Relaxed structures from a DFT study of Ag at the Σ27 (115)[1-10] symmetric tilt grain boundary in fcc Cu

They can include metastable forms and reference structures, such as a clean host or a free molecule. Learned potentials proposed many of the starting structures, and made any amorphous part.

A slab (1 Ag and 215 Cu atoms), relaxed in r2SCAN with the first 30 atoms held:
216
Lattice="7.5851 0 0 0 13.1378 0 0 0 37.52" pbc="T T F"
Cu 1.266 6.223 17.369
Cu 3.794 6.223 17.369
Cu 6.323 6.223 17.369
Cu 1.266 12.188 17.697
Cu 3.794 12.188 17.697
Cu 6.323 12.188 17.697
Cu 0.002 4.132 17.846
Cu 2.53 4.132 17.846
Cu 5.058 4.132 17.846
Cu 1.266 9.626 17.923
Cu 3.794 9.626 17.923
Cu 6.323 9.626 17.923
Cu 0.002 1.092 18.563
Cu 2.53 1.092 18.563
Cu 5.058 1.092 18.563
Cu 0.002 7.661 18.952
Cu 2.53 7.661 18.952
Cu 5.058 7.661 18.952
Cu 1.266 3.057 19.593
Cu 3.794 3.057 19.593
Cu 6.323 3.057 19.593
Cu 0.002 10.701 19.669
Cu 2.53 10.701 19.669
Cu 5.058 10.701 19.669
Cu 1.266 5.619 19.819
Cu 3.794 5.619 19.819
Cu 6.323 5.619 19.819
Cu 1.266 12.792 20.146
Cu 3.794 12.792 20.146
Cu 6.323 12.792 20.146
Cu 2.511 5.338 6.497
Cu 5.039 5.337 6.497
Cu 7.568 5.338 6.497
Cu 1.251 9.746 7.047
Cu 3.779 9.746 7.048
Cu 6.307 9.746 7.048
Cu 2.514 2.809 7.162
Cu 5.042 2.809 7.162
Cu 7.57 2.809 7.162
Cu 1.255 0.561 7.467
Cu 3.783 0.56 7.467
Cu 6.311 0.561 7.467
Cu 1.249 7.221 7.539
Cu 3.777 7.221 7.539
Cu 6.305 7.221 7.539
Cu 2.514 11.553 8.203
Cu 5.042 11.553 8.203
Cu 7.571 11.553 8.203
Cu 1.248 4.645 8.42
Cu 3.776 4.645 8.42
Cu 6.304 4.645 8.42
Cu 2.516 8.924 8.935
Cu 5.044 8.924 8.935
Cu 7.572 8.924 8.935
Cu 1.248 2.263 9.216
Cu 3.776 2.263 9.216
Cu 6.304 2.263 9.216
Cu 2.514 6.476 9.625
Cu 5.043 6.476 9.625
Cu 7.571 6.476 9.625
Cu 1.25 13.015 9.819
Cu 3.778 13.014 9.819
Cu 6.306 13.014 9.819
Cu 1.255 10.635 10.334
Cu 3.784 10.635 10.335
Cu 6.312 10.635 10.335
Cu 2.514 4.002 10.492
Cu 5.043 4.002 10.492
Cu 7.571 4.002 10.492
Cu 1.255 8.226 10.974
Cu 3.783 8.226 10.974
Cu 6.311 8.226 10.974
Cu 2.517 1.518 11.255
Cu 5.045 1.518 11.255
Cu 7.573 1.518 11.255
Cu 1.257 5.776 11.681
Cu 3.785 5.776 11.681
Cu 6.313 5.776 11.681
Cu 2.52 12.275 11.888
Cu 5.049 12.275 11.888
Cu 7.577 12.275 11.888
Cu 2.526 9.915 12.443
Cu 5.054 9.916 12.443
Cu 7.582 9.916 12.443
Cu 1.258 3.223 12.523
Cu 3.786 3.223 12.523
Cu 6.315 3.223 12.523
Cu 2.526 7.497 12.997
Cu 5.055 7.497 12.997
Cu 7.583 7.497 12.997
Cu 1.256 0.789 13.369
Cu 3.785 0.789 13.369
Cu 6.313 0.789 13.369
Cu 2.528 4.986 13.67
Cu 5.056 4.986 13.67
Cu 7.584 4.986 13.671
Cu 1.263 11.584 14.012
Cu 3.791 11.584 14.012
Cu 6.319 11.584 14.012
Cu 1.266 9.149 14.482
Cu 3.795 9.149 14.482
Cu 6.323 9.149 14.482
Cu 2.526 2.527 14.6
Cu 5.054 2.527 14.6
Cu 7.582 2.527 14.6
Cu 1.268 6.679 14.953
Cu 3.796 6.679 14.953
Cu 6.324 6.679 14.953
Cu 2.524 0.13 15.627
Cu 5.052 0.13 15.627
Cu 7.58 0.13 15.627
Cu 1.264 4.364 15.724
Cu 3.793 4.364 15.724
Cu 6.321 4.364 15.724
Cu 0.001 10.746 16.03
Cu 2.529 10.746 16.03
Cu 5.058 10.746 16.03
Cu 0.006 8.187 16.425
Cu 2.534 8.187 16.425
Cu 5.062 8.187 16.425
Cu 1.263 2.1 16.737
Cu 3.791 2.1 16.737
Cu 6.319 2.101 16.737
Cu 1.263 8.669 20.778
Cu 3.791 8.668 20.778
Cu 6.319 8.668 20.778
Cu 0.006 1.617 21.091
Cu 2.534 1.617 21.091
Cu 5.063 1.618 21.09
Cu 0.001 4.176 21.486
Cu 2.529 4.176 21.486
Cu 5.058 4.175 21.486
Cu 1.264 10.932 21.791
Cu 3.793 10.932 21.791
Cu 6.322 10.932 21.791
Cu 2.524 6.698 21.889
Cu 5.052 6.697 21.888
Cu 7.581 6.698 21.888
Cu 1.268 0.108 22.562
Cu 3.797 0.109 22.563
Cu 6.325 0.109 22.563
Cu 2.526 9.094 22.915
Cu 5.054 9.094 22.914
Cu 7.583 9.094 22.915
Cu 1.267 2.578 23.034
Cu 3.795 2.578 23.034
Cu 6.323 2.578 23.035
Cu 1.263 5.012 23.503
Cu 3.791 5.012 23.503
Cu 6.319 5.012 23.503
Cu 2.528 11.553 23.843
Cu 5.056 11.553 23.843
Cu 7.584 11.553 23.843
Cu 1.257 7.356 24.144
Cu 3.785 7.356 24.145
Cu 6.313 7.356 24.145
Cu -0.001 0.926 24.521
Cu 2.525 0.926 24.521
Cu 5.055 0.927 24.522
Cu 1.258 9.791 24.991
Cu 3.787 9.79 24.991
Cu 6.315 9.79 24.991
Cu 2.525 3.344 25.073
Cu 5.054 3.343 25.076
Cu 7.583 3.344 25.073
Cu 2.521 5.703 25.625
Cu 5.049 5.702 25.627
Cu 7.577 5.703 25.625
Cu 1.257 12.342 25.832
Cu 3.786 12.341 25.832
Cu 6.314 12.341 25.832
Cu 2.516 8.085 26.257
Cu 5.045 8.085 26.258
Cu 7.574 8.085 26.257
Cu 3.779 1.653 26.544
Cu 6.316 1.654 26.544
Cu 1.255 1.656 26.55
Cu 2.515 10.567 27.022
Cu 5.043 10.569 27.023
Cu 7.572 10.567 27.022
Cu 1.255 4.061 27.184
Cu 3.781 4.06 27.185
Cu 6.315 4.061 27.185
Cu 1.25 6.441 27.694
Cu 3.776 6.446 27.691
Cu 6.308 6.446 27.691
Cu 2.518 13.04 27.884
Cu 5.043 13.037 27.891
Cu 7.569 13.039 27.885
Cu 1.248 8.825 28.297
Cu 3.777 8.829 28.297
Cu 6.304 8.829 28.298
Cu 5.044 2.338 28.569
Cu 2.508 2.355 28.602
Cu 7.579 2.355 28.602
Cu 1.248 11.204 29.097
Cu 3.776 11.209 29.096
Cu 6.305 11.21 29.096
Cu 2.52 4.982 29.303
Cu 5.042 4.997 29.302
Cu 7.564 4.982 29.303
Cu 1.249 0.577 29.955
Cu 3.775 0.643 29.983
Cu 6.309 0.644 29.983
Cu 1.254 7.119 30.048
Cu 3.781 7.127 30.047
Cu 6.311 7.127 30.047
Cu 2.513 9.366 30.353
Cu 5.042 9.373 30.354
Cu 7.571 9.366 30.353
Cu 3.829 3.182 30.467
Cu 6.254 3.183 30.467
Ag 1.248 3.135 30.788
Cu 2.518 11.876 31.032
Cu 5.04 11.897 31.023
Cu 7.562 11.876 31.032

A slab (1 Ag and 215 Cu atoms), relaxed in r2SCAN with the first 30 atoms held:
216
Lattice="7.5851 0 0 0 13.1378 0 0 0 37.52" pbc="T T F"
Cu 1.266 6.223 17.369
Cu 3.794 6.223 17.369
Cu 6.323 6.223 17.369
Cu 1.266 12.188 17.697
Cu 3.794 12.188 17.697
Cu 6.323 12.188 17.697
Cu 0.002 4.132 17.846
Cu 2.53 4.132 17.846
Cu 5.058 4.132 17.846
Cu 1.266 9.626 17.923
Cu 3.794 9.626 17.923
Cu 6.323 9.626 17.923
Cu 0.002 1.092 18.563
Cu 2.53 1.092 18.563
Cu 5.058 1.092 18.563
Cu 0.002 7.661 18.952
Cu 2.53 7.661 18.952
Cu 5.058 7.661 18.952
Cu 1.266 3.057 19.593
Cu 3.794 3.057 19.593
Cu 6.323 3.057 19.593
Cu 0.002 10.701 19.669
Cu 2.53 10.701 19.669
Cu 5.058 10.701 19.669
Cu 1.266 5.619 19.819
Cu 3.794 5.619 19.819
Cu 6.323 5.619 19.819
Cu 1.266 12.792 20.146
Cu 3.794 12.792 20.146
Cu 6.323 12.792 20.146
Cu 2.51 5.338 6.497
Cu 5.039 5.338 6.497
Cu 7.567 5.338 6.497
Cu 1.25 9.746 7.048
Cu 3.778 9.746 7.048
Cu 6.306 9.747 7.048
Cu 2.513 2.809 7.163
Cu 5.041 2.809 7.163
Cu 7.57 2.809 7.163
Cu 1.254 0.561 7.468
Cu 3.782 0.561 7.467
Cu 6.311 0.561 7.467
Cu 1.248 7.222 7.539
Cu 3.776 7.222 7.539
Cu 6.305 7.221 7.539
Cu 2.513 11.553 8.203
Cu 5.042 11.554 8.203
Cu 7.57 11.553 8.203
Cu 1.247 4.646 8.42
Cu 3.776 4.646 8.421
Cu 6.304 4.646 8.421
Cu 2.515 8.925 8.935
Cu 5.043 8.924 8.935
Cu 7.571 8.924 8.935
Cu 1.247 2.264 9.217
Cu 3.775 2.264 9.217
Cu 6.304 2.264 9.217
Cu 2.514 6.477 9.625
Cu 5.042 6.477 9.626
Cu 7.571 6.476 9.626
Cu 1.249 13.015 9.819
Cu 3.777 13.015 9.819
Cu 6.306 13.015 9.819
Cu 1.255 10.635 10.335
Cu 3.783 10.635 10.335
Cu 6.311 10.635 10.335
Cu 2.514 4.003 10.492
Cu 5.042 4.003 10.492
Cu 7.571 4.003 10.492
Cu 1.254 8.226 10.975
Cu 3.783 8.226 10.975
Cu 6.311 8.226 10.975
Cu 2.516 1.519 11.255
Cu 5.045 1.519 11.255
Cu 7.573 1.519 11.255
Cu 1.256 5.777 11.681
Cu 3.785 5.777 11.681
Cu 6.313 5.777 11.681
Cu 2.52 12.276 11.889
Cu 5.048 12.276 11.888
Cu 7.577 12.276 11.889
Cu 2.525 9.916 12.443
Cu 5.053 9.916 12.443
Cu 7.582 9.916 12.443
Cu 1.257 3.223 12.523
Cu 3.786 3.223 12.523
Cu 6.314 3.223 12.523
Cu 2.526 7.497 12.997
Cu 5.054 7.497 12.997
Cu 7.582 7.497 12.997
Cu 1.256 0.79 13.37
Cu 3.784 0.789 13.37
Cu 6.313 0.789 13.369
Cu 2.527 4.986 13.67
Cu 5.056 4.986 13.67
Cu 7.584 4.986 13.67
Cu 1.262 11.584 14.012
Cu 3.791 11.584 14.012
Cu 6.319 11.584 14.012
Cu 1.266 9.149 14.482
Cu 3.794 9.149 14.482
Cu 6.323 9.149 14.482
Cu 2.525 2.527 14.6
Cu 5.053 2.527 14.6
Cu 7.582 2.527 14.6
Cu 1.268 6.679 14.953
Cu 3.796 6.679 14.953
Cu 6.324 6.679 14.953
Cu 2.523 0.13 15.627
Cu 5.052 0.13 15.627
Cu 7.58 0.13 15.627
Cu 1.264 4.364 15.723
Cu 3.792 4.364 15.724
Cu 6.321 4.364 15.724
Cu 0.001 10.746 16.03
Cu 2.529 10.746 16.03
Cu 5.057 10.746 16.03
Cu 0.005 8.187 16.425
Cu 2.534 8.187 16.425
Cu 5.062 8.187 16.425
Cu 1.262 2.101 16.737
Cu 3.791 2.101 16.737
Cu 6.319 2.101 16.737
Cu 1.263 8.669 20.78
Cu 3.791 8.668 20.78
Cu 6.319 8.669 20.78
Cu 0.005 1.618 21.09
Cu 2.534 1.618 21.09
Cu 5.062 1.618 21.09
Cu 0 4.176 21.486
Cu 2.529 4.176 21.485
Cu 5.057 4.176 21.485
Cu 1.264 10.932 21.791
Cu 3.792 10.932 21.791
Cu 6.32 10.932 21.791
Cu 2.523 6.699 21.889
Cu 5.052 6.699 21.889
Cu 7.58 6.699 21.89
Cu 1.267 0.109 22.561
Cu 3.795 0.108 22.561
Cu 6.323 0.109 22.561
Cu 2.525 9.097 22.919
Cu 5.053 9.097 22.919
Cu 7.582 9.097 22.918
Cu 1.266 2.579 23.033
Cu 3.794 2.578 23.032
Cu 6.322 2.579 23.033
Cu 1.262 5.014 23.503
Cu 3.79 5.014 23.502
Cu 6.319 5.015 23.502
Cu 2.527 11.554 23.845
Cu 5.054 11.553 23.845
Cu 7.583 11.554 23.843
Cu 1.256 7.359 24.147
Cu 3.784 7.359 24.146
Cu 6.312 7.359 24.147
Cu 2.525 0.925 24.518
Cu 5.052 0.925 24.518
Cu 7.581 0.926 24.518
Cu 1.256 9.794 24.998
Cu 3.785 9.794 24.999
Cu 6.315 9.794 24.998
Cu 2.525 3.344 25.07
Cu 5.052 3.344 25.07
Cu 7.581 3.345 25.07
Cu 2.52 5.705 25.624
Cu 5.048 5.705 25.624
Cu 7.576 5.707 25.624
Cu 1.254 12.342 25.834
Cu 3.783 12.341 25.837
Cu 6.312 12.342 25.833
Cu 2.516 8.086 26.26
Cu 5.044 8.086 26.26
Cu 7.572 8.088 26.262
Cu 1.253 1.653 26.539
Cu 3.781 1.652 26.541
Cu 6.31 1.653 26.539
Cu 2.508 10.571 27.031
Cu 5.046 10.571 27.031
Cu 7.569 10.574 27.038
Cu 1.254 4.064 27.175
Cu 3.783 4.064 27.176
Cu 6.312 4.064 27.175
Cu 1.249 6.443 27.692
Cu 3.777 6.444 27.694
Cu 6.305 6.443 27.692
Cu 2.509 13.04 27.893
Cu 5.044 13.04 27.893
Cu 7.569 13.04 27.891
Cu 1.249 8.829 28.301
Cu 3.774 8.827 28.302
Cu 6.299 8.829 28.301
Cu 2.513 2.359 28.575
Cu 5.044 2.359 28.575
Cu 7.571 2.352 28.578
Cu 1.237 11.216 29.124
Cu 3.773 11.205 29.085
Cu 6.31 11.216 29.124
Cu 2.513 4.978 29.306
Cu 5.041 4.978 29.306
Cu 7.569 4.976 29.305
Cu 1.252 0.655 29.969
Cu 3.774 0.67 29.968
Cu 6.297 0.654 29.969
Cu 1.259 7.111 30.045
Cu 3.781 7.122 30.048
Cu 6.303 7.11 30.045
Cu 7.568 9.306 30.351
Cu 2.51 9.375 30.358
Cu 5.041 9.375 30.359
Cu 1.249 3.175 30.467
Cu 3.778 3.179 30.467
Cu 6.306 3.174 30.467
Cu 2.559 11.918 31.023
Cu 4.984 11.918 31.023
Ag 7.562 11.843 31.338

A slab (1 Ag and 215 Cu atoms), relaxed in r2SCAN with the first 30 atoms held:
216
Lattice="7.5851 0 0 0 13.1378 0 0 0 37.52" pbc="T T F"
Cu 1.266 6.223 17.369
Cu 3.794 6.223 17.369
Cu 6.323 6.223 17.369
Cu 1.266 12.188 17.697
Cu 3.794 12.188 17.697
Cu 6.323 12.188 17.697
Cu 0.002 4.132 17.846
Cu 2.53 4.132 17.846
Cu 5.058 4.132 17.846
Cu 1.266 9.626 17.923
Cu 3.794 9.626 17.923
Cu 6.323 9.626 17.923
Cu 0.002 1.092 18.563
Cu 2.53 1.092 18.563
Cu 5.058 1.092 18.563
Cu 0.002 7.661 18.952
Cu 2.53 7.661 18.952
Cu 5.058 7.661 18.952
Cu 1.266 3.057 19.593
Cu 3.794 3.057 19.593
Cu 6.323 3.057 19.593
Cu 0.002 10.701 19.669
Cu 2.53 10.701 19.669
Cu 5.058 10.701 19.669
Cu 1.266 5.619 19.819
Cu 3.794 5.619 19.819
Cu 6.323 5.619 19.819
Cu 1.266 12.792 20.146
Cu 3.794 12.792 20.146
Cu 6.323 12.792 20.146
Cu 2.512 5.336 6.492
Cu 5.04 5.335 6.493
Cu 7.569 5.335 6.493
Cu 1.251 9.744 7.044
Cu 3.78 9.743 7.044
Cu 6.308 9.743 7.044
Cu 2.514 2.807 7.158
Cu 5.043 2.806 7.158
Cu 7.571 2.807 7.158
Cu 1.254 0.559 7.463
Cu 3.782 0.558 7.463
Cu 6.311 0.559 7.463
Cu 1.25 7.219 7.535
Cu 3.778 7.219 7.535
Cu 6.307 7.218 7.535
Cu 2.514 11.551 8.199
Cu 5.043 11.551 8.198
Cu 7.571 11.551 8.199
Cu 1.249 4.643 8.416
Cu 3.777 4.643 8.416
Cu 6.306 4.644 8.417
Cu 2.516 8.922 8.932
Cu 5.045 8.922 8.932
Cu 7.573 8.922 8.932
Cu 1.248 2.261 9.213
Cu 3.777 2.261 9.212
Cu 6.306 2.262 9.213
Cu 2.516 6.474 9.623
Cu 5.044 6.474 9.622
Cu 7.573 6.474 9.622
Cu 1.251 13.013 9.815
Cu 3.779 13.013 9.815
Cu 6.308 13.013 9.815
Cu 1.256 10.633 10.331
Cu 3.785 10.633 10.331
Cu 6.313 10.633 10.331
Cu 2.516 4 10.489
Cu 5.044 4 10.489
Cu 7.573 4.001 10.489
Cu 1.257 8.224 10.972
Cu 3.785 8.224 10.972
Cu 6.313 8.224 10.972
Cu 2.518 1.516 11.252
Cu 5.046 1.517 11.252
Cu 7.574 1.517 11.252
Cu 1.258 5.774 11.679
Cu 3.787 5.774 11.679
Cu 6.315 5.775 11.679
Cu 2.522 12.274 11.886
Cu 5.05 12.274 11.885
Cu 7.578 12.274 11.885
Cu 2.527 9.914 12.441
Cu 5.055 9.914 12.441
Cu 7.583 9.914 12.441
Cu 1.259 3.221 12.52
Cu 3.788 3.221 12.52
Cu 6.316 3.222 12.52
Cu -0.001 7.495 12.995
Cu 2.528 7.495 12.995
Cu 5.056 7.495 12.995
Cu 1.257 0.788 13.366
Cu 3.786 0.788 13.367
Cu 6.314 0.788 13.367
Cu 0.001 4.985 13.669
Cu 2.529 4.984 13.669
Cu 5.057 4.985 13.669
Cu 1.264 11.583 14.01
Cu 3.792 11.582 14.01
Cu 6.32 11.583 14.01
Cu 1.267 9.148 14.48
Cu 3.796 9.148 14.481
Cu 6.324 9.149 14.48
Cu 2.527 2.526 14.598
Cu 5.055 2.526 14.598
Cu 7.583 2.526 14.598
Cu 1.269 6.678 14.953
Cu 3.798 6.678 14.953
Cu 6.326 6.678 14.952
Cu 2.524 0.129 15.626
Cu 5.052 0.13 15.626
Cu 7.581 0.13 15.625
Cu 1.266 4.364 15.723
Cu 3.794 4.363 15.723
Cu 6.322 4.364 15.723
Cu 0.001 10.746 16.029
Cu 2.53 10.745 16.029
Cu 5.059 10.745 16.03
Cu 0.006 8.187 16.424
Cu 2.534 8.187 16.424
Cu 5.063 8.187 16.424
Cu 1.262 2.099 16.736
Cu 3.791 2.101 16.736
Cu 6.32 2.1 16.736
Cu 1.263 8.669 20.78
Cu 3.791 8.669 20.779
Cu 6.319 8.668 20.78
Cu 0.006 1.617 21.091
Cu 2.534 1.617 21.091
Cu 5.064 1.617 21.09
Cu 0.002 4.175 21.486
Cu 2.529 4.176 21.485
Cu 5.059 4.177 21.485
Cu 1.265 10.933 21.791
Cu 3.794 10.933 21.789
Cu 6.323 10.933 21.791
Cu 2.525 6.7 21.89
Cu 5.052 6.7 21.89
Cu 7.581 6.699 21.89
Cu 1.268 0.11 22.567
Cu 3.797 0.11 22.562
Cu 6.327 0.109 22.567
Cu 2.528 9.098 22.918
Cu 5.054 9.098 22.918
Cu 7.583 9.096 22.918
Cu 1.267 2.577 23.035
Cu 3.796 2.579 23.031
Cu 6.324 2.576 23.035
Cu 1.264 5.015 23.501
Cu 3.792 5.018 23.5
Cu 6.32 5.015 23.5
Cu 0 11.55 23.845
Cu 2.533 11.551 23.842
Cu 5.053 11.551 23.841
Cu 1.258 7.359 24.148
Cu 6.313 7.358 24.147
Cu 3.786 7.362 24.15
Cu 2.531 0.925 24.524
Cu 5.051 0.925 24.524
Cu 7.584 0.922 24.534
Cu 1.262 9.789 24.998
Cu 3.788 9.794 25.005
Cu 6.314 9.789 24.997
Cu 2.531 3.348 25.067
Cu 5.05 3.348 25.067
Cu 7.583 3.347 25.067
Cu 2.523 5.707 25.625
Cu 5.049 5.707 25.624
Cu 7.579 5.705 25.623
Cu 1.275 12.326 25.824
Cu 3.786 12.335 25.847
Cu 6.296 12.325 25.823
Cu 2.519 8.085 26.268
Cu 5.045 8.086 26.269
Cu 7.575 8.078 26.264
Cu 1.275 1.685 26.538
Cu 6.293 1.686 26.538
Cu 3.784 1.648 26.56
Cu 7.572 10.523 27.035
Cu 2.514 10.561 27.051
Cu 5.044 10.56 27.051
Cu 1.261 4.072 27.175
Cu 3.785 4.055 27.182
Cu 6.308 4.072 27.174
Cu 1.253 6.436 27.697
Cu 3.781 6.436 27.696
Cu 6.307 6.437 27.696
Cu 2.555 13.028 27.94
Cu 5 13.027 27.94
Ag 7.569 13.046 27.997
Cu 1.25 8.792 28.321
Cu 3.776 8.812 28.32
Cu 6.301 8.792 28.321
Cu 2.509 2.357 28.608
Cu 5.052 2.357 28.607
Cu 7.573 2.446 28.623
Cu 3.776 11.172 29.145
Cu 1.274 11.108 29.161
Cu 6.277 11.109 29.162
Cu 2.52 4.972 29.308
Cu 5.039 4.972 29.308
Cu 7.572 4.991 29.314
Cu 3.776 0.666 30.027
Cu 1.28 0.753 30.137
Cu 6.273 0.752 30.137
Cu 1.256 7.09 30.071
Cu 3.782 7.093 30.063
Cu 6.308 7.091 30.07
Cu 2.52 9.319 30.395
Cu 5.035 9.319 30.395
Cu 7.57 9.319 30.392
Cu 1.257 3.231 30.52
Cu 3.78 3.174 30.497
Cu 6.303 3.23 30.52
Cu 2.507 11.923 31.043
Cu 5.043 11.922 31.044
Cu 7.568 11.948 31.008

A slab (1 Ag and 216 Cu atoms), relaxed in r2SCAN with the first 30 atoms held:
217
Lattice="7.5851 0 0 0 13.1378 0 0 0 37.52" pbc="T T F"
Cu 1.266 6.223 17.369
Cu 3.794 6.223 17.369
Cu 6.323 6.223 17.369
Cu 1.266 12.188 17.697
Cu 3.794 12.188 17.697
Cu 6.323 12.188 17.697
Cu 0.002 4.132 17.846
Cu 2.53 4.132 17.846
Cu 5.058 4.132 17.846
Cu 1.266 9.626 17.923
Cu 3.794 9.626 17.923
Cu 6.323 9.626 17.923
Cu 0.002 1.092 18.563
Cu 2.53 1.092 18.563
Cu 5.058 1.092 18.563
Cu 0.002 7.661 18.952
Cu 2.53 7.661 18.952
Cu 5.058 7.661 18.952
Cu 1.266 3.057 19.593
Cu 3.794 3.057 19.593
Cu 6.323 3.057 19.593
Cu 0.002 10.701 19.669
Cu 2.53 10.701 19.669
Cu 5.058 10.701 19.669
Cu 1.266 5.619 19.819
Cu 3.794 5.619 19.819
Cu 6.323 5.619 19.819
Cu 1.266 12.792 20.146
Cu 3.794 12.792 20.146
Cu 6.323 12.792 20.146
Cu 2.51 5.337 6.497
Cu 5.038 5.337 6.497
Cu 7.567 5.337 6.497
Cu 1.249 9.746 7.047
Cu 3.778 9.746 7.048
Cu 6.306 9.745 7.047
Cu 2.513 2.808 7.163
Cu 5.041 2.808 7.162
Cu 7.569 2.808 7.163
Cu 1.254 0.56 7.468
Cu 3.782 0.56 7.467
Cu 6.31 0.56 7.468
Cu 1.248 7.221 7.539
Cu 3.776 7.221 7.539
Cu 6.305 7.221 7.539
Cu 2.513 11.552 8.203
Cu 5.041 11.552 8.203
Cu 7.57 11.552 8.203
Cu 1.247 4.645 8.42
Cu 3.775 4.644 8.42
Cu 6.304 4.645 8.42
Cu 2.514 8.924 8.935
Cu 5.043 8.924 8.935
Cu 7.571 8.924 8.934
Cu 1.247 2.263 9.217
Cu 3.775 2.262 9.216
Cu 6.303 2.262 9.217
Cu 2.514 6.476 9.625
Cu 5.042 6.475 9.625
Cu 7.57 6.476 9.625
Cu 1.249 13.014 9.819
Cu 3.777 13.014 9.819
Cu 6.306 13.014 9.819
Cu 1.254 10.634 10.335
Cu 3.783 10.635 10.334
Cu 6.311 10.634 10.334
Cu 2.514 4.002 10.492
Cu 5.042 4.002 10.492
Cu 7.57 4.002 10.492
Cu 1.254 8.225 10.974
Cu 3.782 8.225 10.974
Cu 6.311 8.225 10.974
Cu 2.516 1.518 11.255
Cu 5.044 1.518 11.255
Cu 7.573 1.518 11.255
Cu 1.256 5.777 11.681
Cu 3.784 5.776 11.681
Cu 6.313 5.776 11.681
Cu 2.52 12.275 11.888
Cu 5.048 12.275 11.889
Cu 7.577 12.275 11.889
Cu 2.525 9.915 12.443
Cu 5.053 9.915 12.443
Cu 7.581 9.916 12.443
Cu 1.257 3.223 12.523
Cu 3.786 3.223 12.523
Cu 6.314 3.223 12.523
Cu 2.525 7.497 12.997
Cu 5.054 7.497 12.996
Cu 7.582 7.497 12.997
Cu 1.256 0.789 13.37
Cu 3.784 0.789 13.37
Cu 6.312 0.789 13.37
Cu 2.527 4.986 13.67
Cu 5.055 4.986 13.671
Cu 7.584 4.986 13.67
Cu 1.262 11.584 14.013
Cu 3.791 11.584 14.013
Cu 6.319 11.584 14.013
Cu 1.266 9.149 14.482
Cu 3.794 9.149 14.483
Cu 6.322 9.149 14.482
Cu 2.525 2.527 14.6
Cu 5.054 2.527 14.6
Cu 7.582 2.527 14.6
Cu 1.267 6.678 14.953
Cu 3.796 6.679 14.954
Cu 6.324 6.678 14.953
Cu 2.523 0.131 15.628
Cu 5.052 0.13 15.629
Cu 7.58 0.13 15.627
Cu 1.264 4.364 15.723
Cu 3.792 4.364 15.724
Cu 6.321 4.364 15.724
Cu 0 10.745 16.03
Cu 2.529 10.746 16.031
Cu 5.057 10.746 16.031
Cu 0.005 8.187 16.424
Cu 2.533 8.187 16.425
Cu 5.062 8.187 16.425
Cu 1.263 2.101 16.737
Cu 3.791 2.101 16.736
Cu 6.319 2.1 16.737
Cu 1.263 8.667 20.78
Cu 3.791 8.666 20.78
Cu 6.319 8.667 20.78
Cu 0.006 1.618 21.09
Cu 2.534 1.618 21.092
Cu 5.062 1.618 21.092
Cu 0.001 4.177 21.487
Cu 2.529 4.176 21.488
Cu 5.058 4.176 21.487
Cu 1.266 10.931 21.789
Cu 3.793 10.93 21.788
Cu 6.321 10.93 21.789
Cu 2.523 6.697 21.895
Cu 5.052 6.697 21.893
Cu 7.58 6.698 21.892
Cu 1.267 0.107 22.562
Cu 3.796 0.106 22.561
Cu 6.327 0.108 22.562
Cu 2.526 9.094 22.917
Cu 5.054 9.094 22.916
Cu 7.583 9.095 22.917
Cu 1.265 2.579 23.035
Cu 3.795 2.579 23.037
Cu 6.324 2.579 23.035
Cu 1.262 5.015 23.506
Cu 3.791 5.014 23.508
Cu 6.32 5.014 23.506
Cu -0.001 11.548 23.838
Cu 2.529 11.55 23.84
Cu 5.055 11.55 23.84
Cu 1.256 7.359 24.152
Cu 3.785 7.358 24.151
Cu 6.314 7.359 24.152
Cu 2.526 0.925 24.514
Cu 5.055 0.925 24.513
Cu 7.583 0.926 24.522
Cu 1.26 9.791 24.997
Cu 3.787 9.79 24.995
Cu 6.314 9.79 24.997
Cu 2.524 3.347 25.074
Cu 5.056 3.347 25.074
Cu 7.582 3.346 25.077
Cu 2.52 5.71 25.631
Cu 5.05 5.709 25.63
Cu 7.577 5.707 25.633
Cu 1.258 12.336 25.823
Cu 3.785 12.341 25.832
Cu 6.313 12.335 25.823
Cu 2.517 8.088 26.269
Cu 5.045 8.088 26.27
Cu 7.574 8.087 26.269
Cu 1.259 1.654 26.537
Cu 3.784 1.657 26.529
Cu 6.309 1.654 26.537
Cu 2.517 10.569 27.032
Cu 5.041 10.57 27.031
Cu 7.572 10.567 27.028
Cu 1.257 4.069 27.184
Cu 3.784 4.069 27.176
Cu 6.311 4.069 27.184
Cu 1.251 6.445 27.705
Cu 3.778 6.443 27.706
Cu 6.305 6.445 27.705
Cu 2.516 13.04 27.878
Cu 5.043 13.04 27.877
Cu 7.571 13.036 27.87
Cu 1.248 8.832 28.311
Cu 3.777 8.834 28.31
Cu 6.305 8.831 28.31
Cu 2.518 2.366 28.572
Cu 5.042 2.366 28.572
Cu 7.572 2.367 28.563
Cu 1.245 11.215 29.108
Cu 3.777 11.222 29.116
Cu 6.308 11.215 29.108
Cu 2.51 4.968 29.321
Cu 5.047 4.968 29.321
Cu 7.571 4.97 29.318
Cu 1.287 0.616 29.923
Cu 6.268 0.617 29.924
Cu 3.777 0.641 29.965
Cu 1.256 7.126 30.055
Cu 3.785 7.125 30.053
Cu 6.314 7.126 30.055
Cu 2.514 9.379 30.363
Cu 5.043 9.379 30.364
Cu 7.571 9.39 30.364
Cu 1.253 3.155 30.508
Cu 3.779 3.165 30.474
Cu 6.305 3.156 30.508
Cu 2.51 11.904 31.05
Cu 5.042 11.904 31.051
Cu 7.568 11.931 31.063
Ag 7.57 1.339 31.999
